Relaxed structures: Fm-3m BaTe(100) on Fm-3m CaF2(110)

5 cells of BaTe(100) on 6 of CaF2(110), with [031] along [001]; the film is strained by +3.7% and −2.2% in the plane and +0.1% along its normal. The learned potential PET-MAD placed the film on the substrate, for up to three pairs of terminations. DFT then relaxed up to 6 Å on each side of the interface, with the rest of the substrate held and the rest of the film rigid, and the same atoms of each slab alone.

The interface (30 Ba, 60 Ca, 120 F and 30 Te atoms), relaxed in r2SCAN+rVV10:
240
Lattice="0 10.8537 0 -11.5121 0 0 0 0 51.2" pbc="T T F"
F -11.509 1.426 6.692
F -7.672 1.426 6.692
F -3.835 1.426 6.692
F -11.509 4 6.7
F -7.671 4 6.7
F -3.834 4 6.7
F -11.509 6.853 6.692
F -7.672 6.853 6.692
F -3.835 6.853 6.692
F -11.509 9.427 6.7
F -7.671 9.427 6.7
F -3.834 9.427 6.7
Ca -9.591 2.713 6.879
Ca -5.753 2.713 6.879
Ca -1.916 2.713 6.879
Ca -9.591 8.14 6.879
Ca -5.753 8.14 6.879
Ca -1.916 8.14 6.879
Ca -11.511 0 8.551
Ca -7.673 0 8.551
Ca -3.836 0 8.551
Ca -11.511 5.427 8.551
Ca -7.673 5.427 8.551
Ca -3.836 5.427 8.551
F -9.591 1.349 8.654
F -5.754 1.349 8.654
F -1.917 1.349 8.654
F -9.591 4.078 8.656
F -5.754 4.078 8.656
F -1.916 4.078 8.656
F -9.591 6.775 8.654
F -5.754 6.775 8.654
F -1.917 6.775 8.654
F -9.591 9.505 8.656
F -5.754 9.505 8.656
F -1.916 9.505 8.656
F -11.511 1.355 10.537
F -7.673 1.355 10.537
F -3.836 1.355 10.537
F -7.674 4.071 10.538
F -3.836 4.071 10.538
F 0.001 4.071 10.538
F -11.511 6.782 10.537
F -7.673 6.782 10.537
F -3.836 6.782 10.537
F -7.674 9.498 10.538
F -3.836 9.498 10.538
F 0.001 9.498 10.538
Ca -9.593 2.713 10.573
Ca -5.755 2.713 10.573
Ca -1.918 2.713 10.573
Ca -9.593 8.14 10.573
Ca -5.755 8.14 10.573
Ca -1.918 8.14 10.573
Ca -7.675 0 12.467
Ca -3.837 0 12.467
Ca 0 0 12.467
F -9.593 1.357 12.467
F -5.756 1.357 12.467
F -1.919 1.357 12.467
F -9.593 4.07 12.467
F -5.756 4.07 12.467
F -1.919 4.07 12.467
Ca -7.675 5.427 12.467
Ca -3.837 5.427 12.467
Ca 0 5.427 12.467
F -9.593 6.784 12.467
F -5.756 6.784 12.467
F -1.919 6.784 12.467
F -9.593 9.497 12.467
F -5.756 9.497 12.467
F -1.919 9.497 12.467
F -7.675 1.357 14.386
F -3.837 1.357 14.386
F 0 1.357 14.386
Ca -9.593 2.713 14.386
Ca -5.756 2.713 14.386
Ca -1.919 2.713 14.386
F -7.675 4.07 14.386
F -3.837 4.07 14.386
F 0 4.07 14.386
F -7.675 6.784 14.386
F -3.837 6.784 14.386
F 0 6.784 14.386
Ca -9.593 8.14 14.386
Ca -5.756 8.14 14.386
Ca -1.919 8.14 14.386
F -7.675 9.497 14.386
F -3.837 9.497 14.386
F 0 9.497 14.386
Ca -7.675 0 16.305
Ca -3.837 0 16.305
Ca 0 0 16.305
F -9.593 1.357 16.305
F -5.756 1.357 16.305
F -1.919 1.357 16.305
F -9.593 4.07 16.305
F -5.756 4.07 16.305
F -1.919 4.07 16.305
Ca -7.675 5.427 16.305
Ca -3.837 5.427 16.305
Ca 0 5.427 16.305
F -9.593 6.784 16.305
F -5.756 6.784 16.305
F -1.919 6.784 16.305
F -9.593 9.497 16.305
F -5.756 9.497 16.305
F -1.919 9.497 16.305
F -7.675 1.357 18.223
F -3.837 1.357 18.223
F 0 1.357 18.223
Ca -9.593 2.713 18.223
Ca -5.756 2.713 18.223
Ca -1.919 2.713 18.223
F -7.675 4.07 18.223
F -3.837 4.07 18.223
F 0 4.07 18.223
F -7.675 6.784 18.223
F -3.837 6.784 18.223
F 0 6.784 18.223
Ca -9.593 8.14 18.223
Ca -5.756 8.14 18.223
Ca -1.919 8.14 18.223
F -7.675 9.497 18.223
F -3.837 9.497 18.223
F 0 9.497 18.223
F -9.565 1.352 20.128
F -1.946 4.077 20.105
Ca -7.662 5.429 20.111
Ca -0.006 5.443 20.092
F -9.575 6.772 20.11
F -5.733 6.789 20.137
F -1.909 9.499 20.113
Ca -7.671 10.85 20.141
Ca -3.848 10.85 20.11
F -5.81 1.374 20.157
F -1.885 1.359 20.163
F -9.599 4.066 20.15
F -5.702 4.071 20.18
Ca -3.844 5.433 20.156
F -1.978 6.793 20.192
F -9.624 9.495 20.162
F -5.752 9.494 20.151
Ca -11.508 10.839 20.153
F -11.485 6.853 21.934
F -3.906 1.408 21.952
Ca -9.593 2.705 22.05
Ca -1.867 2.698 22.049
F -7.629 4.009 21.998
F -0.086 4.1 21.971
F -7.648 6.729 21.989
F -7.678 9.487 22.007
F -3.778 9.511 22.001
F -11.366 1.329 22.094
Ca -5.726 2.755 22.14
Ca -5.822 8.135 22.143
Ca -9.564 8.154 22.107
Ca -1.966 8.152 22.108
F -0.128 9.501 22.124
F -7.698 1.354 22.179
F -3.706 4.083 22.165
F -3.974 6.777 22.21
F -1.924 1.18 23.623
F -9.697 4.102 23.741
Ca -11.415 5.555 23.734
F -5.705 9.681 23.75
Ca -3.863 0.085 23.79
Ca -7.765 5.29 23.844
F -9.567 9.586 23.843
F -9.508 6.729 23.901
F -1.838 6.775 23.871
Ca -7.652 10.806 23.948
Ca -3.65 5.432 24.014
Ca -0.075 10.777 23.98
F -5.638 1.518 24.129
F -5.662 4.225 24.062
F -2.164 9.504 24.306
F -1.676 4.238 24.351
F -6.405 6.966 24.379
F -9.658 1.157 24.516
Ba -5.37 2.788 26.608
Te -1.77 1.488 26.932
Te -8.643 4.009 26.939
Ba -7.471 7.258 26.864
Te -10.964 8.13 26.9
Ba -2.723 9.073 26.944
Te -6.429 10.45 26.997
Ba -9.795 0.709 27.132
Ba -0.726 4.752 27.132
Te -4.035 5.929 27.077
Te -5.22 2.745 30.384
Te -7.505 7.125 30.438
Ba -10.955 8.166 30.439
Te -9.825 0.605 30.529
Ba -1.822 1.619 30.46
Ba -8.61 3.867 30.456
Te -0.612 4.883 30.501
Ba -4.097 5.977 30.511
Te -2.908 9.214 30.459
Ba -6.344 10.367 30.476
Ba -9.821 0.573 33.972
Te -1.763 1.658 33.972
Ba -5.216 2.744 33.972
Te -8.67 3.829 33.972
Ba -0.612 4.914 33.972
Te -4.065 6 33.972
Ba -7.519 7.085 33.972
Te -10.972 8.171 33.972
Ba -2.914 9.256 33.972
Te -6.367 10.341 33.972
Te -9.821 0.573 37.485
Ba -1.763 1.658 37.485
Te -5.216 2.744 37.485
Ba -8.67 3.829 37.485
Te -0.612 4.914 37.485
Ba -4.065 6 37.485
Te -7.519 7.085 37.485
Ba -10.972 8.171 37.485
Te -2.914 9.256 37.485
Ba -6.367 10.341 37.485
Ba -9.814 0.572 41.002
Te -1.761 1.66 40.978
Ba -5.21 2.743 41.002
Te -8.668 3.831 40.978
Ba -0.605 4.914 41.002
Te -4.064 6.002 40.978
Ba -7.512 7.084 41.002
Te -10.971 8.172 40.978
Ba -2.907 9.255 41.002
Te -6.366 10.343 40.978
Ba -1.754 1.654 44.393
Ba -8.662 3.824 44.393
Ba -4.057 5.995 44.393
Ba -10.964 8.166 44.393
Ba -6.359 10.337 44.393
Te -9.811 0.57 44.48
Te -5.206 2.74 44.48
Te -0.602 4.911 44.48
Te -7.509 7.082 44.48
Te -2.904 9.253 44.48

The strained slab of Fm-3m BaTe(100) alone (30 Ba and 30 Te atoms), relaxed in r2SCAN+rVV10:
60
Lattice="0 10.8537 0 -11.5121 0 0 0 0 30.72" pbc="T T F"
Te -1.766 1.652 6.61
Te -8.673 3.822 6.61
Te -4.068 5.993 6.61
Te -10.976 8.164 6.61
Te -6.371 10.335 6.61
Ba -9.825 0.565 6.696
Ba -5.22 2.735 6.696
Ba -0.616 4.906 6.696
Ba -7.523 7.077 6.696
Ba -2.918 9.248 6.696
Te -9.829 0.568 10.111
Ba -1.77 1.652 10.086
Te -5.224 2.739 10.111
Ba -8.678 3.823 10.086
Te -0.619 4.909 10.111
Ba -4.073 5.994 10.086
Te -7.526 7.08 10.111
Ba -10.98 8.164 10.086
Te -2.921 9.251 10.111
Ba -6.375 10.335 10.086
Ba -9.831 0.569 13.603
Te -1.772 1.654 13.603
Ba -5.226 2.74 13.603
Te -8.68 3.825 13.603
Ba -0.621 4.91 13.603
Te -4.075 5.996 13.603
Ba -7.529 7.081 13.603
Te -10.982 8.166 13.603
Ba -2.924 9.252 13.603
Te -6.377 10.337 13.603
Te -9.831 0.569 17.116
Ba -1.772 1.654 17.116
Te -5.226 2.74 17.116
Ba -8.68 3.825 17.116
Te -0.621 4.91 17.116
Ba -4.075 5.996 17.116
Te -7.529 7.081 17.116
Ba -10.982 8.166 17.116
Te -2.924 9.252 17.116
Ba -6.377 10.337 17.116
Ba -9.824 0.568 20.633
Te -1.771 1.656 20.608
Ba -5.219 2.739 20.633
Te -8.678 3.827 20.608
Ba -0.615 4.91 20.633
Te -4.073 5.998 20.608
Ba -7.522 7.08 20.633
Te -10.981 8.168 20.608
Ba -2.917 9.251 20.633
Te -6.376 10.339 20.608
Ba -1.764 1.65 24.024
Ba -8.671 3.82 24.024
Ba -4.067 5.991 24.024
Ba -10.974 8.162 24.024
Ba -6.369 10.333 24.024
Te -9.821 0.566 24.11
Te -5.216 2.736 24.11
Te -0.611 4.907 24.11
Te -7.518 7.078 24.11
Te -2.914 9.249 24.11
